Relaxed surfaces of Ti2NbC2 (C2/c)

Miller indices refer to the conventional cell with roughly a = 5.4 Å, b = 9.3 Å, c = 5.4 Å, beta = 109.0°. A slab's termination, or an adsorbate's site, needn't be the most stable one. Unless it was free, the lattice is the bulk crystal's, which may come from another functional.

A (10-1) slab (16 C, 8 Nb and 16 Ti atoms), relaxed in r2SCAN:
40
Lattice="6.2222 0 0 0 9.2661 0 0 0 21.3512" pbc="T T F"
C 0.768 0.767 7.34
C 3.879 3.866 7.34
C 3.883 0.773 7.392
C 0.772 3.86 7.392
Ti 2.319 5.235 7.513
Nb 5.445 5.225 7.486
Nb 2.334 8.674 7.486
Ti 5.43 8.664 7.513
Ti 2.328 2.33 7.604
Ti 5.44 2.303 7.604
Nb 0.766 0.682 9.61
Ti 3.884 0.666 9.625
Ti 0.773 3.967 9.625
Nb 3.877 3.951 9.61
C 2.315 5.417 9.561
C 5.448 5.415 9.585
Ti 0.772 6.935 9.595
Ti 3.883 6.965 9.595
C 2.337 8.484 9.585
C 5.426 8.482 9.561
Nb 2.326 5.315 11.741
Ti 5.431 5.299 11.727
Ti 2.32 8.6 11.727
Nb 5.437 8.584 11.741
C 0.778 0.784 11.79
C 3.866 0.782 11.766
Ti 2.321 2.302 11.757
Ti 5.432 2.331 11.757
C 3.889 3.849 11.79
C 0.755 3.851 11.766
Ti 3.875 6.936 13.747
Ti 0.764 6.963 13.747
Ti 0.773 0.602 13.838
Ti 3.884 4.031 13.838
Nb 3.869 0.592 13.865
Nb 0.758 4.041 13.865
C 2.325 5.4 14.012
C 5.432 5.406 13.959
C 2.321 8.493 13.959
C 5.436 8.499 14.012

A (10-1) slab with Cl added as an adsorbate (16 C, 1 Cl, 8 Nb and 16 Ti atoms), relaxed in r2SCAN with the first 20 atoms held:
41
Lattice="6.2222 0 0 0 9.2661 0 0 0 21.3512" pbc="T T F"
C 0.768 0.767 6.09
C 3.883 0.773 6.142
C 0.772 3.86 6.142
C 3.879 3.866 6.09
Nb 5.445 5.225 6.236
Nb 2.334 8.674 6.236
Ti 2.319 5.235 6.263
Ti 5.43 8.664 6.263
Ti 2.328 2.33 6.354
Ti 5.44 2.303 6.354
C 2.315 5.417 8.311
C 5.448 5.415 8.335
Ti 0.772 6.935 8.345
Ti 3.883 6.965 8.345
C 2.337 8.484 8.335
C 5.426 8.482 8.311
Nb 0.766 0.682 8.36
Ti 3.884 0.666 8.375
Ti 0.773 3.967 8.375
Nb 3.877 3.951 8.36
Ti 5.43 2.335 10.361
C 0.775 0.79 10.546
C 3.866 0.785 10.516
Ti 2.32 2.3 10.515
C 3.891 3.843 10.549
C 0.757 3.851 10.521
Nb 2.336 5.304 10.491
Ti 5.435 5.298 10.464
Ti 2.313 8.61 10.482
Nb 5.433 8.592 10.476
Ti 3.874 6.943 12.491
Ti 0.766 6.964 12.49
Ti 0.744 0.602 12.609
Nb 3.885 0.597 12.628
Nb 0.746 4.041 12.632
Ti 3.909 4.035 12.613
C 5.434 5.435 12.672
C 2.321 8.52 12.711
C 5.434 8.472 12.732
C 2.322 5.379 12.762
Cl 5.424 2.333 14.047

A (10-1) slab (16 C, 8 Nb and 16 Ti atoms), relaxed in HSE06+D4 with the first 20 atoms held:
40
Lattice="6.2222 0 0 0 9.2661 0 0 0 21.3512" pbc="T T F"
C 0.768 0.767 6.09
C 3.883 0.773 6.142
C 0.772 3.86 6.142
C 3.879 3.866 6.09
Nb 5.445 5.225 6.236
Nb 2.334 8.674 6.236
Ti 2.319 5.235 6.263
Ti 5.43 8.664 6.263
Ti 2.328 2.33 6.354
Ti 5.44 2.303 6.354
C 2.315 5.417 8.311
C 5.448 5.415 8.335
Ti 0.772 6.935 8.345
Ti 3.883 6.965 8.345
C 2.337 8.484 8.335
C 5.426 8.482 8.311
Nb 0.766 0.682 8.36
Ti 3.884 0.666 8.375
Ti 0.773 3.967 8.375
Nb 3.877 3.951 8.36
Ti 5.43 5.275 10.441
Ti 2.319 8.624 10.441
C 0.785 0.79 10.519
C 3.859 0.79 10.485
Ti 2.317 2.302 10.473
Ti 5.428 2.331 10.473
C 0.748 3.843 10.485
C 3.896 3.843 10.519
Nb 2.326 5.285 10.457
Nb 5.437 8.614 10.457
Ti 3.876 6.942 12.415
Ti 0.765 6.957 12.415
Ti 0.772 0.569 12.542
Ti 3.883 4.065 12.542
Nb 3.87 0.564 12.561
Nb 0.759 4.069 12.561
C 5.431 5.42 12.636
C 2.32 8.48 12.636
C 2.33 5.413 12.713
C 5.441 8.487 12.713

A (10-1) slab with Cl added as an adsorbate (16 C, 1 Cl, 8 Nb and 16 Ti atoms), relaxed in HSE06+D4 with the first 20 atoms held:
41
Lattice="6.2222 0 0 0 9.2661 0 0 0 21.3512" pbc="T T F"
C 0.768 0.767 6.09
C 3.883 0.773 6.142
C 0.772 3.86 6.142
C 3.879 3.866 6.09
Nb 5.445 5.225 6.236
Nb 2.334 8.674 6.236
Ti 2.319 5.235 6.263
Ti 5.43 8.664 6.263
Ti 2.328 2.33 6.354
Ti 5.44 2.303 6.354
C 2.315 5.417 8.311
C 5.448 5.415 8.335
Ti 0.772 6.935 8.345
Ti 3.883 6.965 8.345
C 2.337 8.484 8.335
C 5.426 8.482 8.311
Nb 0.766 0.682 8.36
Ti 3.884 0.666 8.375
Ti 0.773 3.967 8.375
Nb 3.877 3.951 8.36
Ti 5.431 2.331 10.296
Ti 5.436 5.274 10.428
Ti 2.311 8.628 10.441
Nb 5.433 8.616 10.444
C 0.782 0.796 10.525
C 3.858 0.793 10.485
Ti 2.318 2.299 10.47
C 0.753 3.839 10.488
C 3.896 3.832 10.524
Nb 2.337 5.281 10.452
Ti 3.878 6.939 12.405
Ti 0.764 6.961 12.403
Nb 3.875 0.544 12.57
Ti 0.753 0.552 12.556
Nb 0.759 4.083 12.572
Ti 3.9 4.076 12.556
C 5.432 5.446 12.606
C 2.317 8.491 12.649
C 2.329 5.403 12.711
C 5.44 8.449 12.68
Cl 5.422 2.332 13.842
